Relaxed structures: amorphous SiO2/HfO2 with an oxide layer of 75% Ti and 25% Ra

Each slab has the added oxide between SiO2 below and HfO2 above. Learned potentials melted, quenched and relaxed it. DFT then relaxed only its middle, for up to 12 steps.

A slab (Hf24O110Ra2Si24Ti6), relaxed in r2SCAN:
166
Lattice="10.5 0 0 0 10.5 0 0 0 29" pbc="T T F"
O 10.183 8.895 5.102
O 0.717 1.18 5.325
O 9.416 6.224 5.373
O 10.373 3.712 5.451
O 7.665 4.291 5.722
O 4.187 0.811 5.82
Si 0.645 10.102 5.797
O 5.076 3.48 5.865
Si 9.2 7.764 5.868
O 7.568 8.087 5.921
O 2.51 2.918 6.002
Si 9.216 4.729 6.027
O 2.205 9.547 5.953
Si 0.905 2.618 6.127
O 4.89 8.663 6.275
Si 3.995 2.358 6.394
O 5.842 6.102 6.432
Si 6.223 4.49 6.47
Si 3.746 9.859 6.493
Si 6.169 7.696 6.73
O 10.27 10.38 7.13
O 9.73 7.758 7.402
O 0.59 2.769 7.747
O 9.373 4.705 7.657
O 4.166 2.169 8.014
O 6.368 3.982 7.998
Si 9.988 9.17 8.144
O 3.679 10.112 8.113
O 6.127 0.39 8.295
O 6.428 7.874 8.354
Si 10.389 3.931 8.669
Si 4.596 0.791 8.776
O 0.977 9.071 8.764
O 8.571 9.499 8.821
O 3.853 4.444 9.248
Si 7.441 0.094 9.327
Si 5.476 4.382 9.295
O 1.159 4.661 9.336
O 2.51 6.857 9.333
O 8.133 1.558 9.394
Si 2.559 5.297 9.829
O 5.832 5.841 9.777
Si 6.749 7.137 9.758
O 9.351 3.647 9.883
O 8.308 6.725 9.887
Si 1.538 8.044 9.922
O 4.406 0.988 10.327
Si 8.009 2.867 10.291
O 6.328 3.341 10.307
O 0.266 7.308 10.602
O 7.161 10.291 10.911
O 2.326 8.887 11.035
O 6.324 7.966 11.066
Si 9.292 7.001 11.164
O 2.667 5.242 11.444
Si 3.861 0.989 11.854
O 2.331 1.436 11.945
O 7.985 2.921 11.905
O 8.736 8.32 11.934
Si 7.236 8.994 11.953
O 9.299 5.652 12.051
O 5.143 4.862 12.222
O 4.026 7.338 12.299
Ti 6.069 3.347 12.403
Si 3.171 8.709 12.429
Si 3.779 5.755 12.527
O 4.131 10.025 12.481
O 4.839 2.063 12.636
Ti 9.021 4.256 13.179
Ti 1.001 1.548 13.285
O 10.294 3.06 13.342
O 6.798 9.209 13.465
O 10.492 0.019 13.591
O 2.228 8.687 13.714
O 7.064 3.809 13.898
O 3.382 5.5 14.044
Ti 0.654 9.048 14.609
O 1.81 1.713 14.736
O 6.657 0.963 14.811
O 8.824 5.175 14.777
O 10.437 7.435 15.01
Si 6.577 9.873 15.008
O 6.207 5.924 15.209
Si 7.308 4.764 15.268
Ti 4.382 5.848 15.579
O 5.112 9.465 15.638
Ra 9.105 1.451 15.748
Ra 4.254 1.643 15.781
O 7.752 9.437 16.063
O 0.806 9.739 16.206
O 4.244 4.284 16.419
O 7.42 3.766 16.486
O 0.701 4.819 16.463
O 3.849 7.222 16.534
Ti 0.033 6.461 16.597
Hf 4.501 8.85 17.524
O 1.374 7.225 17.596
O 6.204 7.882 17.913
O 9.456 7.95 17.878
O 9.498 0.038 18.101
O 9.436 2.831 18.091
O 9.422 5.426 18.108
O 5.951 10.396 18.074
O 6.046 5.291 18.246
Hf 0.664 9.189 18.22
Hf 7.757 9.184 18.169
O 2.678 9.936 18.161
O 3.34 2.321 18.398
Hf 0.589 4.097 18.395
Hf 4.314 4.107 18.416
O 2.466 4.956 18.447
O 5.882 2.771 18.542
Hf 7.664 3.937 18.554
O 4.082 7.706 19.334
O 0.923 2.404 19.534
Hf 2.532 0.981 19.583
Hf 9.582 1.391 19.625
Hf 2.385 6.6 19.605
Hf 5.979 6.708 19.619
Hf 6.146 1.135 19.672
Hf 9.451 6.74 19.695
O 7.752 7.827 19.829
O 0.749 7.841 19.886
O 7.843 2.451 19.959
O 0.737 10.44 20.024
O 7.792 10.438 20.025
O 0.597 5.256 20.102
O 7.797 5.279 20.134
O 4.331 0.279 20.201
O 4.306 5.256 20.162
O 2.516 1.182 21.772
O 6.015 1.179 21.772
O 9.522 1.184 21.773
O 2.514 6.431 21.77
O 6.019 6.428 21.768
O 9.526 6.434 21.771
O 2.513 3.904 21.968
O 6.015 3.901 21.965
O 9.516 3.904 21.965
O 2.517 9.154 21.971
O 6.016 9.152 21.965
O 9.518 9.154 21.97
Hf 0.765 5.021 22.254
Hf 4.263 5.016 22.25
Hf 7.764 5.016 22.253
Hf 0.767 10.269 22.258
Hf 4.265 10.268 22.257
Hf 7.765 10.266 22.257
Hf 2.512 2.431 23.357
Hf 6.013 2.43 23.357
Hf 9.515 2.433 23.357
Hf 2.516 7.68 23.357
Hf 6.016 7.678 23.355
Hf 9.519 7.682 23.359
O 0.766 1.139 23.73
O 4.264 1.135 23.73
O 7.761 1.135 23.728
O 0.766 6.387 23.731
O 4.267 6.383 23.724
O 7.767 6.385 23.724
O 0.762 3.582 23.784
O 4.264 3.576 23.778
O 7.764 3.577 23.779
O 0.768 8.83 23.787
O 4.268 8.825 23.782
O 7.764 8.826 23.783

A slab (Hf24O110Ra2Si24Ti6), relaxed in r2SCAN:
166
Lattice="10.5 0 0 0 10.5 0 0 0 29" pbc="T T F"
O 1.71 0.561 5.021
O 2.025 3.406 5.148
O 2.77 6.049 5.41
O 9.518 6.581 5.4
O 8.828 3.955 5.459
O 4.935 7.755 5.524
O 2.35 8.626 5.528
O 10.242 9.147 5.494
Si 1.447 2 5.742
O 10.325 1.927 5.864
Si 1.227 9.735 5.864
O 7.623 1.511 5.969
Si 3.375 7.465 5.979
Si 2.111 4.739 6.124
O 7.717 8.217 6.075
Si 8.882 2.516 6.236
Si 9.522 5.212 6.243
Si 9.323 7.994 6.183
Si 6.15 8.318 6.495
O 0.576 4.932 6.623
O 5.924 9.937 6.587
Si 6.875 0.625 7.135
O 2.175 1.933 7.199
O 3.033 4.495 7.42
O 1.116 10.161 7.454
O 8.635 5.38 7.611
O 3.365 7.484 7.604
O 9.944 7.774 7.689
O 8.842 2.826 7.834
O 5.944 7.46 7.875
O 8.086 10.448 7.98
O 5.98 1.523 8.127
Si 1.67 0.915 8.351
Si 8.258 4.146 8.586
Si 4.543 7.228 8.694
O 6.67 3.954 8.809
O 0.156 1.113 9.033
Si 3.448 4.437 8.953
Si 9.239 0.253 9.152
Si 5.81 2.671 9.248
O 4.282 3.112 9.291
O 4.331 5.752 9.311
Si 10.277 7.934 9.285
O 2.719 0.67 9.503
O 9.434 9.246 9.731
O 2.104 4.224 9.8
O 1.249 8.314 9.946
O 4.415 8.29 9.912
O 10.006 6.517 10.011
O 8.765 4.332 10.103
O 6.264 10.092 10.212
O 8.493 1.103 10.296
O 6.199 2.144 10.736
Si 7.069 0.793 10.957
Si 9.677 5.288 11.037
Si 5.035 9.337 10.963
Si 2.63 0.706 11.12
Si 1.871 3.799 11.352
O 4.022 0.009 11.51
O 0.338 4.261 11.54
O 2.155 2.177 11.613
Si 1.319 8.553 11.572
O 1.463 10.231 11.798
O 2.564 7.774 12.22
O 2.932 4.602 12.26
O 8.987 5.978 12.349
O 10.445 8.189 12.32
O 5.662 8.663 12.285
O 7.29 0.315 12.483
Ti 2.582 6.158 13.198
Si 9.369 7.345 13.21
O 8.016 8.246 13.188
Si 6.84 9.37 13.187
O 0.888 5.928 13.443
Ti 0.867 0.708 13.752
O 10.34 2.022 13.98
O 2.526 0.707 14.554
O 6.451 9.782 14.645
O 10.449 9.891 14.557
O 9.666 7.152 14.839
O 2.799 6.046 14.993
Ra 7.885 1.378 15.399
Ti 0.869 5.989 15.397
O 3.683 8.53 15.469
Ti 3.157 10.207 15.977
Ra 6.748 7.63 16.088
Hf 10.39 8.957 16.31
O 0.869 4.7 16.532
O 1.255 7.418 16.468
O 4.6 0.355 16.742
Ti 3.299 7.188 16.734
O 8.562 9.738 16.683
O 4.697 6.047 16.833
O 1.448 10.105 16.92
O 3.601 8.579 18.054
O 6.684 0.975 18.437
O 3.066 3.749 18.402
O 6.562 3.774 18.366
O 2.752 6.26 18.416
O 10.172 8.936 18.425
O 6.536 8.963 18.414
O 10.072 0.9 18.533
O 9.865 3.676 18.476
O 9.913 6.2 18.482
O 6.731 6.272 18.513
Hf 1.182 4.822 18.65
Hf 4.811 4.913 18.648
Hf 4.888 10.228 18.702
O 2.904 0.696 18.763
Hf 8.308 10.125 18.757
Ti 1.168 10.334 18.912
Hf 8.273 4.903 18.972
Hf 6.529 2.33 19.97
Hf 9.981 2.312 20.014
Hf 3.048 2.35 19.967
Hf 10.117 7.53 19.974
Hf 3.103 7.592 19.953
Hf 6.543 7.616 20.005
O 1.461 8.802 20.027
O 1.265 3.424 20.141
O 4.801 3.456 20.175
O 8.339 8.676 20.168
O 4.762 6.172 20.297
O 4.784 8.747 20.263
O 8.295 0.927 20.438
O 4.867 0.963 20.388
O 8.218 3.47 20.378
O 1.242 6.186 20.415
O 1.163 0.943 20.478
O 8.323 6.197 20.52
O 3.032 2.087 22.114
O 6.532 2.094 22.12
O 10.026 2.091 22.108
O 3.041 7.335 22.11
O 6.547 7.342 22.113
O 10.031 7.337 22.105
O 3.037 4.808 22.31
O 6.536 4.814 22.317
O 10.036 4.808 22.306
O 3.039 10.06 22.302
O 6.537 10.064 22.309
O 10.034 10.063 22.299
Hf 1.285 0.675 22.587
Hf 4.787 0.678 22.6
Hf 8.285 0.682 22.594
Hf 1.286 5.921 22.591
Hf 4.787 5.926 22.599
Hf 8.289 5.93 22.596
Hf 3.033 3.337 23.702
Hf 6.534 3.344 23.706
Hf 10.033 3.338 23.698
Hf 3.039 8.589 23.692
Hf 6.542 8.592 23.698
Hf 10.037 8.591 23.688
O 1.278 2.041 24.063
O 4.78 2.044 24.076
O 8.285 2.049 24.072
O 1.284 4.485 24.126
O 4.781 4.487 24.13
O 8.286 4.492 24.127
O 1.287 7.294 24.058
O 4.792 7.295 24.069
O 8.297 7.298 24.07
O 1.288 9.735 24.113
O 4.787 9.735 24.122
O 8.29 9.742 24.12

A slab (Hf24O110Ra2Si24Ti6), relaxed in r2SCAN:
166
Lattice="10.5 0 0 0 10.5 0 0 0 29" pbc="T T F"
O 8.546 9.016 5.069
O 9.991 1.163 5.266
O 8.214 6.169 5.299
O 1.482 3.083 5.695
O 9.409 3.753 5.712
Si 7.879 7.685 5.833
Si 9.007 10.452 5.821
O 6.736 4.058 5.895
O 7.59 0.715 6.038
O 2.165 5.665 5.979
O 6.249 7.796 5.988
Si 10.462 2.546 6.056
Si 8.198 4.75 6.142
O 4.088 3.887 6.316
O 3.49 7.952 6.282
Si 2.477 4.132 6.463
O 5.176 10.099 6.504
Si 4.969 8.501 6.726
Si 5.566 3.624 6.944
Si 2.273 7.023 6.877
O 0.841 7.789 6.926
Si 6.334 0.602 7.056
O 9.816 9.944 7.146
O 5.664 2.043 7.256
O 8.616 7.689 7.271
O 10.492 2.224 7.638
Si 10.016 8.405 7.647
O 8.33 4.993 7.759
O 2.137 4.033 8.048
O 5.89 4.426 8.343
O 4.992 8.235 8.315
O 6.987 0.029 8.421
O 2.608 6.528 8.402
Si 7.31 4.896 9.023
Si 10.495 1.565 9.099
O 0.927 0.291 9.232
Si 2.408 5.152 9.184
O 10.49 8.449 9.188
O 2.508 8.698 9.516
O 8.993 1.206 9.594
Si 4.122 8.659 9.652
Si 7.73 0.244 9.777
O 7.119 6.18 10.022
O 7.956 3.793 10.087
O 1.087 5.233 10.123
Si 1.139 9.41 10.108
O 0.488 2.659 10.17
O 3.614 4.638 10.152
O 8.157 9.245 10.178
O 4.497 10.132 10.259
O 3.538 2.023 10.564
O 4.599 7.57 10.738
O 6.82 0.835 10.997
Si 0.774 3.953 11.056
Si 3.55 0.536 11.238
Si 3.513 3.474 11.284
O 2.103 10.322 11.386
Si 9.01 8.911 11.49
O 0.117 9.052 11.487
Si 8.466 3.76 11.636
Si 7.296 6.397 11.62
O 9.969 4.256 11.923
O 8.468 7.459 11.945
O 2.043 3.638 12.02
Si 4.564 7.406 12.349
Si 7.552 0.921 12.433
O 8.301 2.361 12.407
O 4.657 3.546 12.41
O 7.633 4.96 12.367
O 8.61 10.181 12.518
O 6.011 6.591 12.606
O 4.051 0.82 12.796
O 3.329 6.628 12.907
O 4.91 8.812 13.095
O 6.563 0.934 13.727
Ti 5.137 2.408 13.785
Ra 0.683 0.115 13.88
Ti 4.448 10.055 14.33
Ti 6.931 5.534 14.411
O 6.107 3.571 14.654
O 7.922 6.952 14.707
O 2.966 9.445 14.905
O 8.397 4.539 14.98
O 8.529 9.451 15.083
O 8.9 1.605 15.249
O 4.182 1.754 15.235
Ra 2.658 6.657 15.237
Ti 7.497 0.245 15.61
O 5.609 5.934 15.684
O 5.787 9.704 15.701
Ti 8.136 3.09 15.983
O 0.323 8.926 15.99
Hf 9.038 7.792 16.135
O 10.347 6.228 16.249
O 6.749 1.909 16.468
Hf 4.959 2.421 17.02
O 4.002 4.321 17.172
O 9.223 3.293 17.48
Ti 5.395 5.597 17.484
O 7.36 7.562 17.459
O 7.535 10.324 17.485
O 6.669 4.2 17.621
O 4.682 7.477 17.606
O 4.673 0.486 17.676
O 1.866 0.684 17.696
Hf 5.765 9.218 17.737
O 1.932 7.489 17.795
Hf 0.831 9.353 17.832
O 1.349 4.047 17.895
Hf 0.485 5.935 18.085
Hf 0.368 2.178 18.333
O 9.851 7.941 18.326
O 9.956 0.282 18.372
O 4.155 2.453 18.992
Hf 3.27 0.542 19.213
Hf 8.06 3.926 19.199
Hf 3.009 4.106 19.179
O 9.379 5.553 19.171
Hf 8.188 0.619 19.291
O 4.296 5.677 19.257
Hf 8.161 7.315 19.29
Hf 3.326 7.507 19.272
O 4.402 9.263 19.39
O 6.96 2.187 19.656
O 9.472 2.346 19.722
O 6.964 5.743 19.737
O 7.206 9.218 19.701
O 1.861 9.309 19.686
O 1.771 2.254 19.776
O 1.784 5.834 19.763
O 2.955 0.502 21.376
O 8.207 0.505 21.385
O 2.953 4.006 21.378
O 8.204 4.008 21.385
O 2.955 7.505 21.376
O 8.206 7.504 21.384
O 0.427 0.51 21.576
O 5.679 0.512 21.576
O 0.425 4.009 21.573
O 5.678 4.011 21.576
O 0.428 7.508 21.575
O 5.68 7.511 21.578
Hf 1.541 2.26 21.86
Hf 6.793 2.26 21.868
Hf 1.542 5.759 21.861
Hf 6.794 5.76 21.87
Hf 1.543 9.259 21.861
Hf 6.795 9.26 21.869
Hf 4.206 0.508 22.961
Hf 9.459 0.509 22.968
Hf 4.206 4.009 22.962
Hf 9.459 4.009 22.967
Hf 4.206 7.509 22.963
Hf 9.459 7.508 22.967
O 2.912 2.257 23.331
O 8.163 2.26 23.341
O 2.913 5.761 23.333
O 8.164 5.761 23.343
O 2.913 9.257 23.334
O 8.165 9.256 23.342
O 0.104 2.26 23.389
O 5.353 2.26 23.389
O 0.106 5.758 23.387
O 5.353 5.759 23.39
O 0.105 9.26 23.388
O 5.353 9.261 23.389

A slab (Hf24O110Ra2Si24Ti6), relaxed in r2SCAN:
166
Lattice="10.5 0 0 0 10.5 0 0 0 29" pbc="T T F"
O 1.194 2.421 5.042
O 9.444 0.815 5.401
O 1.853 4.984 5.424
O 3.773 2.955 5.467
O 1.628 7.661 5.519
O 3.962 6.274 5.746
O 5.391 8.342 5.676
O 7.312 9.922 5.7
O 5.031 0.62 5.816
Si 2.246 3.444 5.759
O 1.341 10.381 5.82
Si 0.433 1.247 5.863
O 9.752 8.802 5.99
Si 2.404 6.354 6.114
O 6.418 5.698 6.247
Si 0.856 8.887 6.258
Si 5.823 9.786 6.289
Si 8.786 10.09 6.253
Si 4.861 2.137 6.374
O 6.269 3.005 6.386
Si 5.295 6.881 6.389
Si 6.443 4.4 7.239
O 0.125 1.775 7.367
O 2.088 3.343 7.358
O 2.34 6.485 7.743
O 4.353 1.982 7.925
O 1.108 8.76 7.855
O 5.719 9.681 7.918
O 8.699 10.322 7.868
O 5.27 7.155 7.991
O 5.158 4.375 8.234
Si 0.986 2.712 8.347
O 7.704 4.504 8.27
Si 1.553 7.498 8.757
Si 5.941 8.342 8.847
O 0.121 3.906 8.994
O 7.524 8.23 8.993
Si 8.539 9.469 9.279
O 1.712 1.731 9.398
Si 8.997 4.405 9.367
Ti 3.503 1.682 9.517
O 0.709 6.57 9.705
O 2.641 8.236 9.741
Si 5.034 4.091 9.789
O 9.714 8.585 9.997
O 8.903 5.889 10.053
O 6.085 2.896 10.204
O 3.647 3.386 10.219
O 5.228 8.522 10.245
O 8.032 10.496 10.43
O 3.701 0.118 10.478
O 5.478 5.479 10.485
Si 9.92 7.053 10.539
O 8.566 3.429 10.607
Si 3.731 8.997 10.642
Si 7.177 3.098 11.371
Si 7.898 0.215 12.042
Si 5.756 5.676 12.073
O 10.211 7.087 12.122
O 3.612 8.489 12.171
O 7.304 1.751 12.259
O 6.561 4.239 12.42
O 6.528 7.002 12.498
O 9.371 0.186 12.748
O 4.234 5.785 12.679
O 6.829 9.737 12.741
O 0.514 4.833 13.223
Si 3.587 7.217 13.178
Si 0.51 6.457 13.396
O 2.022 7.002 13.525
O 9.658 2.57 13.71
Ti 6.501 8.311 13.907
Si 9.81 0.993 14.107
Si 10.021 4.048 14.247
O 8.622 4.827 14.384
O 4.471 7.639 14.468
O 8.252 8.311 14.487
O 0.811 0.777 14.676
O 10.336 6.827 14.82
Ra 6.695 2.797 15.045
O 6.624 6.499 15.095
O 8.689 0.65 15.23
O 3.546 2.919 15.385
Ti 8.454 6.555 15.358
O 6.162 9.43 15.486
O 0.267 3.91 15.709
Hf 2.235 1.593 15.871
O 3.446 0.118 16.221
Hf 4.975 6.506 16.287
Hf 8.259 9.461 16.349
O 3.267 5.57 16.561
O 5.61 4.532 16.793
Ra 1.545 8.07 16.764
O 8.423 4.845 16.923
O 8.507 7.5 16.891
Ti 4.951 9.814 16.941
Ti 3.764 3.786 17.097
O 4.232 8.211 17.081
Ti 10.139 4.515 17.351
O 2.015 2.667 17.512
O 9.832 9.804 17.564
O 6.92 10.112 17.686
O 4.797 2.344 17.76
O 0.14 6.096 18.114
O 5.834 6.561 18.228
Hf 6.999 4.873 18.431
O 10.121 3.042 18.451
O 4.788 10.053 18.825
O 1.67 10.061 18.858
O 7.144 2.962 18.992
O 3.421 4.133 19.082
Hf 1.714 2.942 19.538
Hf 10.216 9.98 19.523
Hf 4.967 2.718 19.686
O 8.544 5.053 19.74
O 8.554 8.476 19.664
Hf 6.863 9.906 19.655
O 8.511 0.728 19.803
Hf 9.658 6.773 19.822
Hf 4.662 6.7 19.871
O 3.205 7.937 19.857
Hf 8.929 2.696 19.997
Hf 3.22 9.971 20.01
O 3.214 1.602 20.074
O 5.702 4.748 20.222
O 0.428 1.413 20.317
O 0.511 8.181 20.331
O 5.977 1.098 20.424
O 0.769 4.501 20.378
O 5.93 8.165 20.383
O 4.562 2.946 21.955
O 9.813 2.947 21.953
O 4.561 6.448 21.953
O 9.811 6.449 21.952
O 4.561 9.946 21.952
O 9.812 9.949 21.951
O 1.84 2.94 22.149
O 1.84 6.438 22.149
O 1.84 9.94 22.149
O 7.09 9.94 22.148
O 7.09 2.941 22.15
O 7.09 6.439 22.151
Hf 0.727 1.19 22.438
Hf 5.977 1.189 22.437
Hf 0.727 4.69 22.437
Hf 5.977 4.691 22.438
Hf 0.728 8.19 22.435
Hf 5.977 8.19 22.437
Hf 3.313 2.939 23.539
Hf 8.564 2.94 23.539
Hf 3.312 6.439 23.538
Hf 8.564 6.44 23.537
Hf 3.313 9.938 23.537
Hf 8.563 9.94 23.538
O 4.609 1.191 23.909
O 9.859 1.195 23.911
O 4.608 4.694 23.91
O 9.859 4.695 23.907
O 4.608 8.194 23.91
O 9.859 8.195 23.908
O 2.168 1.189 23.963
O 7.418 1.19 23.962
O 2.167 4.689 23.964
O 7.418 4.69 23.966
O 2.168 8.188 23.961
O 7.418 8.19 23.963

A slab (Hf24O110Ra2Si24Ti6), relaxed in r2SCAN:
166
Lattice="10.5 0 0 0 10.5 0 0 0 29" pbc="T T F"
O 4.05 3.231 5.126
O 6.595 4.036 5.199
O 1.349 4.02 5.379
O 7.47 6.649 5.389
O 6.12 1.372 5.536
O 5.039 7.69 5.544
O 3.249 5.728 5.609
Si 5.555 2.891 5.711
O 6.96 9.418 5.746
O 9.084 4.483 5.797
Si 2.902 4.169 5.859
Si 7.578 5.099 5.963
Si 6.583 7.89 6.026
O 8.576 0.774 6.217
Si 0.034 3.964 6.363
Si 3.808 7.034 6.373
Si 7.029 0.372 6.472
O 2.605 8.134 6.483
O 0.534 10.145 6.715
O 0.008 2.388 6.751
Si 9.966 0.881 7.027
O 5.448 2.96 7.317
O 2.979 3.756 7.45
Si 1.488 8.949 7.369
O 6.995 5.216 7.498
O 0.316 5.029 7.555
O 6.71 7.757 7.65
O 4.504 6.445 7.747
O 0.514 7.755 7.925
O 6.599 0.377 8.096
Si 6.077 6.374 8.217
Si 4.164 3.02 8.274
O 2.411 9.719 8.454
O 9.461 0.794 8.557
Si 0.559 6.25 8.566
O 3.743 1.508 8.683
Si 2.512 0.609 9.313
O 1.823 5.978 9.53
O 9.761 6.096 9.549
Si 7.057 0.9 9.589
O 1.131 1.379 9.589
O 4.63 3.63 9.722
Si 9.883 1.802 9.836
O 8.079 2.134 9.809
O 6.231 6.414 9.816
O 10.27 3.43 10.018
O 5.688 1.29 10.414
Si 9.659 4.825 10.534
O 7.667 10.152 10.528
O 3.17 10.485 10.681
O 8.122 4.646 10.905
Si 5.048 2.648 10.968
O 4.12 5.873 11.217
Si 5.562 6.531 11.263
O 9.744 1.123 11.373
Hf 2.232 6.088 11.431
O 2.338 8.031 11.669
Si 8.57 0.094 11.78
O 10.453 5.368 11.939
O 5.427 8.038 11.868
Si 2.7 9.586 11.887
O 3.768 2.496 11.985
O 6.134 3.279 11.986
Si 7.21 4.412 12.186
O 6.465 5.827 12.425
O 1.402 10.271 12.538
O 9.349 9.361 12.569
O 2.42 4.671 12.888
O 7.607 0.633 13.036
O 3.868 9.682 13.078
Si 3.152 3.31 13.246
Si 4.851 8.394 13.321
Si 0.225 9.637 13.401
O 8.2 4.127 13.454
Ti 9.616 5.226 13.674
O 2.098 2.277 13.98
O 3.962 7.272 14.098
O 0.664 8.348 14.239
O 6.051 8.921 14.319
O 10.445 0.391 14.457
O 4.295 3.44 14.456
Ti 7.382 10.202 14.552
O 9.079 6.567 14.725
O 0.125 4.307 14.812
Hf 0.379 2.376 14.909
Ra 3.792 0.554 15.422
O 8.743 9.284 15.581
O 8.909 1.861 15.689
Ti 3.435 6.896 15.84
O 6.56 0.541 15.888
Hf 10.279 7.63 15.911
O 5.154 5.908 16.028
Ti 4.607 4.191 16.091
O 2.873 4.979 16.241
Ti 9.845 0.13 16.379
O 3.459 8.591 16.45
O 1.023 1.644 16.633
O 6.027 3.107 16.69
O 1.506 6.915 16.665
Ti 7.54 2.069 16.939
Ra 6.773 7.786 16.949
O 0.591 9.42 16.871
O 9.244 7.223 17.65
O 8.676 0.382 17.799
O 8.427 3.194 17.994
O 3.534 3.376 18.007
O 3.601 6.83 18.101
O 2.977 0.071 18.242
Hf 2.199 5.254 18.203
Hf 2.057 8.504 18.251
Hf 1.944 1.919 18.515
O 0.867 3.79 18.643
O 1.14 6.69 19.148
O 5.541 8.712 19.236
O 5.571 1.575 19.265
O 5.725 5.197 19.434
O 0.391 9.063 19.387
O 0.35 1.468 19.528
Hf 9.562 3.344 19.593
Hf 9.742 7.145 19.575
Hf 4.757 3.41 19.66
Hf 4.689 6.88 19.746
Hf 4.495 10.418 19.651
Hf 9.438 10.454 19.689
O 8.931 5.247 20.038
O 3.228 5.119 20.083
O 3.144 8.647 20.095
O 8.431 8.695 20.127
O 8.429 1.718 20.222
O 3.175 1.827 20.171
O 4.395 3.455 21.778
O 9.645 3.456 21.773
O 4.393 6.953 21.771
O 9.643 6.955 21.766
O 4.398 10.459 21.777
O 9.647 10.459 21.77
O 1.865 3.456 21.972
O 7.114 3.453 21.97
O 1.862 6.956 21.961
O 7.113 6.955 21.96
O 1.868 10.458 21.971
O 7.115 10.454 21.968
Hf 8.229 5.205 22.249
Hf 8.229 8.704 22.247
Hf 2.982 1.708 22.262
Hf 8.231 1.705 22.255
Hf 2.979 5.207 22.255
Hf 2.979 8.705 22.253
Hf 0.39 3.456 23.361
Hf 5.643 3.454 23.363
Hf 0.39 6.955 23.353
Hf 5.642 6.953 23.355
Hf 0.393 10.454 23.358
Hf 5.643 10.452 23.362
O 4.345 1.708 23.741
O 9.593 1.707 23.733
O 4.343 5.208 23.733
O 9.592 5.21 23.728
O 4.345 8.703 23.728
O 9.594 8.706 23.723
O 1.536 1.706 23.785
O 6.788 1.702 23.782
O 1.535 5.208 23.779
O 6.787 5.206 23.777
O 1.537 8.702 23.778
O 6.788 8.701 23.778
